Relaxed structures from a DFT study of these cases:
- a 2-atom Al cluster on bare β-Mo2N(001)
- a single Al adatom on bare β-Mo2N(001)
- a 3-atom Al cluster on bare β-Mo2N(001)
- a 4-atom Al cluster on bare β-Mo2N(001)
- a 5-atom Al cluster on bare β-Mo2N(001)
- a 6-atom Al cluster on bare β-Mo2N(001)

They can include metastable forms and reference structures, such as a clean host or a free molecule. Learned potentials proposed many of the starting structures, and made any amorphous part.

A slab (Al6Mo64N32), relaxed in PBEsol with the first 48 atoms held:
102
Lattice="12.0144 0 0 0 12.0144 0 0 0 24.9" pbc="T T F"
Mo 3.004 0 2
Mo 9.011 0 2
Mo 0 3.004 2
Mo 6.007 3.004 2
Mo 3.004 6.007 2
Mo 9.011 6.007 2
Mo 0 9.011 2
Mo 6.007 9.011 2
N 4.505 1.502 2.11
N 10.513 1.502 2.11
N 1.502 4.505 2.11
N 7.509 4.505 2.11
N 4.505 7.509 2.11
N 10.513 7.509 2.11
N 1.502 10.513 2.11
N 7.509 10.513 2.11
Mo 0 0 2.221
Mo 6.007 0 2.221
Mo 3.004 3.004 2.221
Mo 9.011 3.004 2.221
Mo 0 6.007 2.221
Mo 6.007 6.007 2.221
Mo 3.004 9.011 2.221
Mo 9.011 9.011 2.221
Mo 1.502 1.502 3.975
Mo 7.509 1.502 3.975
Mo 4.505 4.505 3.975
Mo 10.513 4.505 3.975
Mo 1.502 7.509 3.975
Mo 7.509 7.509 3.975
Mo 4.505 10.513 3.975
Mo 10.513 10.513 3.975
N 3.004 0 4.085
N 9.011 0 4.085
N 0 3.004 4.085
N 6.007 3.004 4.085
N 3.004 6.007 4.085
N 9.011 6.007 4.085
N 0 9.011 4.085
N 6.007 9.011 4.085
Mo 4.505 1.502 4.196
Mo 10.513 1.502 4.196
Mo 1.502 4.505 4.196
Mo 7.509 4.505 4.196
Mo 4.505 7.509 4.196
Mo 10.513 7.509 4.196
Mo 1.502 10.513 4.196
Mo 7.509 10.513 4.196
Mo 6.009 6.009 5.9
N 7.51 1.501 6.048
N 1.5 7.51 6.048
N 7.501 7.502 6.039
Mo 0 0 6.139
N 1.511 1.511 6.052
Mo 9.04 2.975 6.119
N 4.518 4.519 6.075
N 10.512 4.506 6.053
Mo 2.975 9.04 6.119
N 4.506 10.513 6.053
N 10.507 10.508 6.052
Mo 3.02 3.02 6.172
Mo 12.009 6.007 6.154
Mo 9.056 6.057 6.234
Mo 8.993 8.994 6.16
Mo 6.056 9.057 6.234
Mo 6.006 12.01 6.154
Mo 5.958 2.95 6.255
Mo 12.011 3.001 6.254
Mo 2.949 5.958 6.255
Mo 12.012 9.013 6.255
Mo 3 12.012 6.254
Mo 9.012 12.013 6.255
Mo 10.542 1.481 7.933
N 6.02 6.02 7.903
Mo 1.48 10.543 7.933
Mo 1.462 1.462 8.014
Mo 4.551 1.505 8.025
Mo 7.523 4.511 7.955
Mo 1.504 4.552 8.025
Mo 4.51 7.523 7.955
Mo 10.486 7.471 8.012
Mo 7.47 10.488 8.012
Mo 10.542 10.542 8.016
Mo 7.495 1.535 8.054
Mo 4.362 4.362 8.108
Mo 10.446 4.541 8.057
Mo 1.535 7.495 8.054
Mo 7.629 7.63 8.074
Mo 4.54 10.446 8.057
N 9.101 2.913 8.214
N 11.998 6.015 8.246
N 2.913 9.102 8.214
N 6.015 11.999 8.246
N 2.892 2.892 8.295
N 9.099 9.099 8.287
N 12.008 12.008 8.351
Al 6.06 3.084 9.63
Al 3.084 6.06 9.63
Al 8.884 5.944 9.796
Al 5.944 8.885 9.794
Al 5.963 5.963 9.862
Al 7.585 7.586 11.284

A slab (Al6Mo64N32, net moment 0.3 μB), relaxed in r2SCAN+rVV10 with the first 48 atoms held:
102
Lattice="12.0144 0 0 0 12.0144 0 0 0 24.9" pbc="T T F"
Mo 3.004 0 2
Mo 9.011 0 2
Mo 0 3.004 2
Mo 6.007 3.004 2
Mo 3.004 6.007 2
Mo 9.011 6.007 2
Mo 0 9.011 2
Mo 6.007 9.011 2
N 4.505 1.502 2.11
N 10.513 1.502 2.11
N 1.502 4.505 2.11
N 7.509 4.505 2.11
N 4.505 7.509 2.11
N 10.513 7.509 2.11
N 1.502 10.513 2.11
N 7.509 10.513 2.11
Mo 0 0 2.221
Mo 6.007 0 2.221
Mo 3.004 3.004 2.221
Mo 9.011 3.004 2.221
Mo 0 6.007 2.221
Mo 6.007 6.007 2.221
Mo 3.004 9.011 2.221
Mo 9.011 9.011 2.221
Mo 1.502 1.502 3.975
Mo 7.509 1.502 3.975
Mo 4.505 4.505 3.975
Mo 10.513 4.505 3.975
Mo 1.502 7.509 3.975
Mo 7.509 7.509 3.975
Mo 4.505 10.513 3.975
Mo 10.513 10.513 3.975
N 3.004 0 4.085
N 9.011 0 4.085
N 0 3.004 4.085
N 6.007 3.004 4.085
N 3.004 6.007 4.085
N 9.011 6.007 4.085
N 0 9.011 4.085
N 6.007 9.011 4.085
Mo 4.505 1.502 4.196
Mo 10.513 1.502 4.196
Mo 1.502 4.505 4.196
Mo 7.509 4.505 4.196
Mo 4.505 7.509 4.196
Mo 10.513 7.509 4.196
Mo 1.502 10.513 4.196
Mo 7.509 10.513 4.196
Mo 11.989 0.016 5.885
Mo 3.027 8.995 5.884
N 1.477 1.48 6.082
N 7.499 1.49 6.065
N 4.5 4.487 6.069
N 10.516 4.523 6.069
Mo 6.012 5.98 6.149
N 1.524 7.529 6.081
N 7.517 7.519 6.064
N 4.498 10.498 6.078
N 10.518 10.525 6.077
Mo 2.99 2.985 6.184
Mo 9.005 3.03 6.15
Mo 0.013 6.025 6.185
Mo 9.037 9.034 6.2
Mo 5.98 11.993 6.199
Mo 3.097 0.073 6.27
Mo 0.004 3.001 6.284
Mo 6.04 3.024 6.284
Mo 2.997 6.008 6.283
Mo 8.978 5.987 6.285
Mo 11.92 8.936 6.269
Mo 6.053 9.052 6.276
Mo 8.965 11.974 6.276
N 3.041 9.013 7.914
Mo 1.501 10.512 7.92
N 11.975 12.01 7.914
Mo 7.544 1.512 8.035
Mo 10.524 1.504 7.996
Mo 7.509 4.505 7.967
Mo 4.494 7.507 7.994
Mo 7.474 7.498 8.035
Mo 7.509 10.513 7.975
Mo 4.513 1.47 8.055
Mo 1.66 1.603 8.122
Mo 10.507 4.392 8.099
Mo 1.502 4.506 8.111
Mo 4.51 4.62 8.098
Mo 1.345 7.41 8.121
Mo 10.505 7.541 8.054
Mo 10.405 10.386 8.117
Mo 4.614 10.639 8.116
N 8.936 3.016 8.317
N 3.152 3.053 8.268
N 6.082 5.995 8.316
N 11.865 5.958 8.268
N 6.135 0.045 8.382
N 8.883 8.966 8.384
Al 0.004 2.906 9.693
Al 2.999 6.106 9.694
Al 0.103 9.138 9.676
Al 2.901 11.887 9.674
Al 11.993 0.008 9.845
Al 3.026 9.004 9.845

A slab (Al6Mo64N32), relaxed in RPBE with the first 48 atoms held:
102
Lattice="12.0144 0 0 0 12.0144 0 0 0 24.9" pbc="T T F"
Mo 3.004 0 2
Mo 9.011 0 2
Mo 0 3.004 2
Mo 6.007 3.004 2
Mo 3.004 6.007 2
Mo 9.011 6.007 2
Mo 0 9.011 2
Mo 6.007 9.011 2
N 4.505 1.502 2.11
N 10.513 1.502 2.11
N 1.502 4.505 2.11
N 7.509 4.505 2.11
N 4.505 7.509 2.11
N 10.513 7.509 2.11
N 1.502 10.513 2.11
N 7.509 10.513 2.11
Mo 0 0 2.221
Mo 6.007 0 2.221
Mo 3.004 3.004 2.221
Mo 9.011 3.004 2.221
Mo 0 6.007 2.221
Mo 6.007 6.007 2.221
Mo 3.004 9.011 2.221
Mo 9.011 9.011 2.221
Mo 1.502 1.502 3.975
Mo 7.509 1.502 3.975
Mo 4.505 4.505 3.975
Mo 10.513 4.505 3.975
Mo 1.502 7.509 3.975
Mo 7.509 7.509 3.975
Mo 4.505 10.513 3.975
Mo 10.513 10.513 3.975
N 3.004 0 4.085
N 9.011 0 4.085
N 0 3.004 4.085
N 6.007 3.004 4.085
N 3.004 6.007 4.085
N 9.011 6.007 4.085
N 0 9.011 4.085
N 6.007 9.011 4.085
Mo 4.505 1.502 4.196
Mo 10.513 1.502 4.196
Mo 1.502 4.505 4.196
Mo 7.509 4.505 4.196
Mo 4.505 7.509 4.196
Mo 10.513 7.509 4.196
Mo 1.502 10.513 4.196
Mo 7.509 10.513 4.196
Mo 11.999 0.011 5.994
Mo 3.019 9 5.994
N 1.494 1.499 6.111
N 7.5 1.496 6.114
N 4.501 4.495 6.12
N 10.517 4.516 6.12
N 1.51 7.512 6.111
N 7.519 7.515 6.114
N 4.508 10.505 6.112
N 10.51 10.52 6.112
Mo 9.012 3.025 6.23
Mo 6.006 5.986 6.23
Mo 3.071 0.05 6.306
Mo 0.004 3.004 6.329
Mo 2.997 2.992 6.271
Mo 6.029 3.018 6.335
Mo 0.006 6.019 6.27
Mo 3 6.007 6.328
Mo 8.989 5.992 6.335
Mo 6.041 9.038 6.327
Mo 9.037 9.024 6.264
Mo 11.947 8.961 6.306
Mo 5.981 12.001 6.264
Mo 8.977 11.988 6.327
N 11.979 0.004 8.043
N 3.039 9.007 8.043
Mo 1.502 10.513 8.017
Mo 4.506 1.463 8.148
Mo 7.533 1.509 8.11
Mo 10.519 1.515 8.094
Mo 7.509 4.505 8.06
Mo 4.499 7.496 8.093
Mo 7.486 7.502 8.11
Mo 10.513 7.548 8.148
Mo 7.509 10.513 8.059
Mo 1.631 1.574 8.186
Mo 10.513 4.409 8.179
Mo 1.502 4.505 8.211
Mo 4.506 4.602 8.179
Mo 1.373 7.437 8.186
Mo 10.43 10.396 8.183
Mo 4.588 10.63 8.183
N 3.133 3.038 8.383
N 8.935 3.016 8.433
N 6.083 5.995 8.433
N 11.886 5.973 8.383
N 6.119 0.032 8.482
N 8.899 8.979 8.482
Al 0.004 2.917 9.846
Al 3 6.094 9.846
Al 0.104 9.134 9.847
Al 2.9 11.891 9.847
Al 11.973 0.012 10.03
Al 3.046 8.999 10.03

A slab (Al6Mo64N32, net moment 0.5 μB), relaxed in r2SCAN+rVV10 with the first 48 atoms held:
102
Lattice="12.0144 0 0 0 12.0144 0 0 0 24.9" pbc="T T F"
Mo 3.004 0 2
Mo 9.011 0 2
Mo 0 3.004 2
Mo 6.007 3.004 2
Mo 3.004 6.007 2
Mo 9.011 6.007 2
Mo 0 9.011 2
Mo 6.007 9.011 2
N 4.505 1.502 2.11
N 10.513 1.502 2.11
N 1.502 4.505 2.11
N 7.509 4.505 2.11
N 4.505 7.509 2.11
N 10.513 7.509 2.11
N 1.502 10.513 2.11
N 7.509 10.513 2.11
Mo 0 0 2.221
Mo 6.007 0 2.221
Mo 3.004 3.004 2.221
Mo 9.011 3.004 2.221
Mo 0 6.007 2.221
Mo 6.007 6.007 2.221
Mo 3.004 9.011 2.221
Mo 9.011 9.011 2.221
Mo 1.502 1.502 3.975
Mo 7.509 1.502 3.975
Mo 4.505 4.505 3.975
Mo 10.513 4.505 3.975
Mo 1.502 7.509 3.975
Mo 7.509 7.509 3.975
Mo 4.505 10.513 3.975
Mo 10.513 10.513 3.975
N 3.004 0 4.085
N 9.011 0 4.085
N 0 3.004 4.085
N 6.007 3.004 4.085
N 3.004 6.007 4.085
N 9.011 6.007 4.085
N 0 9.011 4.085
N 6.007 9.011 4.085
Mo 4.505 1.502 4.196
Mo 10.513 1.502 4.196
Mo 1.502 4.505 4.196
Mo 7.509 4.505 4.196
Mo 4.505 7.509 4.196
Mo 10.513 7.509 4.196
Mo 1.502 10.513 4.196
Mo 7.509 10.513 4.196
Mo 6.03 5.997 5.929
Mo 2.986 9.029 5.951
N 1.504 1.515 6.072
N 7.507 1.493 6.069
Mo 9.03 2.961 6.144
N 4.516 4.523 6.082
N 10.524 4.505 6.067
N 1.501 7.517 6.073
N 7.501 7.504 6.081
N 4.501 10.506 6.064
N 10.499 10.504 6.072
Mo 12.011 0.001 6.164
Mo 3.015 3.026 6.184
Mo 0.026 6.016 6.195
Mo 8.978 8.999 6.201
Mo 6.01 12.004 6.179
Mo 9.054 0.029 6.294
Mo 5.965 2.966 6.292
Mo 11.971 2.962 6.296
Mo 2.914 5.937 6.275
Mo 9.053 6.046 6.273
Mo 12.006 9.008 6.29
Mo 6.084 9.091 6.285
Mo 3.004 12.013 6.282
Mo 1.472 1.432 8.046
Mo 4.559 1.546 8.039
Mo 10.527 1.498 7.981
Mo 7.502 4.515 7.996
Mo 10.461 4.535 8.041
N 6.033 6.008 7.951
Mo 4.51 7.497 7.95
Mo 10.515 7.509 7.962
N 2.976 9.013 7.96
Mo 1.525 10.504 8.006
Mo 10.556 10.531 8.048
Mo 7.474 1.587 8.1
Mo 4.329 4.379 8.117
Mo 1.521 4.554 8.063
Mo 1.422 7.394 8.104
Mo 7.617 7.641 8.11
Mo 7.474 10.469 8.07
Mo 4.595 10.589 8.088
N 6.066 0.031 8.303
N 2.874 2.893 8.327
N 9.088 2.972 8.303
N 11.916 5.973 8.38
N 9.133 9.063 8.385
N 11.994 12.009 8.38
Al 6.023 3.12 9.702
Al 3.096 6.085 9.809
Al 5.906 8.937 9.789
Al 6.02 5.941 9.904
Al 3 9.054 9.924
Al 4.538 7.495 11.458

A slab (Al6Mo64N32), relaxed in RPBE with the first 48 atoms held:
102
Lattice="12.0144 0 0 0 12.0144 0 0 0 24.9" pbc="T T F"
Mo 3.004 0 2
Mo 9.011 0 2
Mo 0 3.004 2
Mo 6.007 3.004 2
Mo 3.004 6.007 2
Mo 9.011 6.007 2
Mo 0 9.011 2
Mo 6.007 9.011 2
N 4.505 1.502 2.11
N 10.513 1.502 2.11
N 1.502 4.505 2.11
N 7.509 4.505 2.11
N 4.505 7.509 2.11
N 10.513 7.509 2.11
N 1.502 10.513 2.11
N 7.509 10.513 2.11
Mo 0 0 2.221
Mo 6.007 0 2.221
Mo 3.004 3.004 2.221
Mo 9.011 3.004 2.221
Mo 0 6.007 2.221
Mo 6.007 6.007 2.221
Mo 3.004 9.011 2.221
Mo 9.011 9.011 2.221
Mo 1.502 1.502 3.975
Mo 7.509 1.502 3.975
Mo 4.505 4.505 3.975
Mo 10.513 4.505 3.975
Mo 1.502 7.509 3.975
Mo 7.509 7.509 3.975
Mo 4.505 10.513 3.975
Mo 10.513 10.513 3.975
N 3.004 0 4.085
N 9.011 0 4.085
N 0 3.004 4.085
N 6.007 3.004 4.085
N 3.004 6.007 4.085
N 9.011 6.007 4.085
N 0 9.011 4.085
N 6.007 9.011 4.085
Mo 4.505 1.502 4.196
Mo 10.513 1.502 4.196
Mo 1.502 4.505 4.196
Mo 7.509 4.505 4.196
Mo 4.505 7.509 4.196
Mo 10.513 7.509 4.196
Mo 1.502 10.513 4.196
Mo 7.509 10.513 4.196
Mo 6.024 6.003 6.048
N 1.505 1.511 6.124
N 7.507 1.497 6.122
N 4.511 4.51 6.115
N 10.521 4.504 6.118
N 1.497 7.513 6.113
N 7.509 7.51 6.118
Mo 2.994 9.025 6.073
N 4.511 10.516 6.103
N 10.501 10.507 6.123
Mo 9.014 2.972 6.232
Mo 0 12.011 6.237
Mo 3.002 -0.001 6.334
Mo 9.043 0.021 6.346
Mo 3.014 3.023 6.26
Mo 5.975 2.972 6.342
Mo 11.981 2.972 6.344
Mo 0.024 6.013 6.26
Mo 2.944 5.963 6.316
Mo 9.044 6.032 6.325
Mo 8.98 9.001 6.267
Mo 12.005 9.009 6.343
Mo 6.059 9.064 6.327
Mo 6.012 12.006 6.258
Mo 1.473 1.451 8.122
Mo 4.549 1.542 8.131
Mo 10.526 1.497 8.073
Mo 7.513 4.501 8.099
Mo 10.481 4.528 8.117
N 6.03 5.999 8.087
Mo 4.505 7.498 8.075
Mo 10.513 7.509 8.055
N 2.972 9.022 8.102
Mo 1.507 10.518 8.104
Mo 10.539 10.531 8.124
Mo 7.479 1.571 8.181
Mo 4.361 4.409 8.186
Mo 1.523 4.552 8.152
Mo 1.445 7.409 8.171
Mo 7.591 7.62 8.179
Mo 7.476 10.467 8.162
Mo 4.58 10.559 8.157
N 6.05 0.019 8.409
N 2.894 2.914 8.435
N 9.089 2.976 8.428
N 11.991 0.002 8.489
N 11.932 5.984 8.475
N 9.113 9.048 8.485
Al 6.016 3.104 9.851
Al 3.08 6.071 9.972
Al 5.92 8.945 9.954
Al 6.053 5.941 10.09
Al 2.95 9.086 10.112
Al 4.52 7.502 11.661
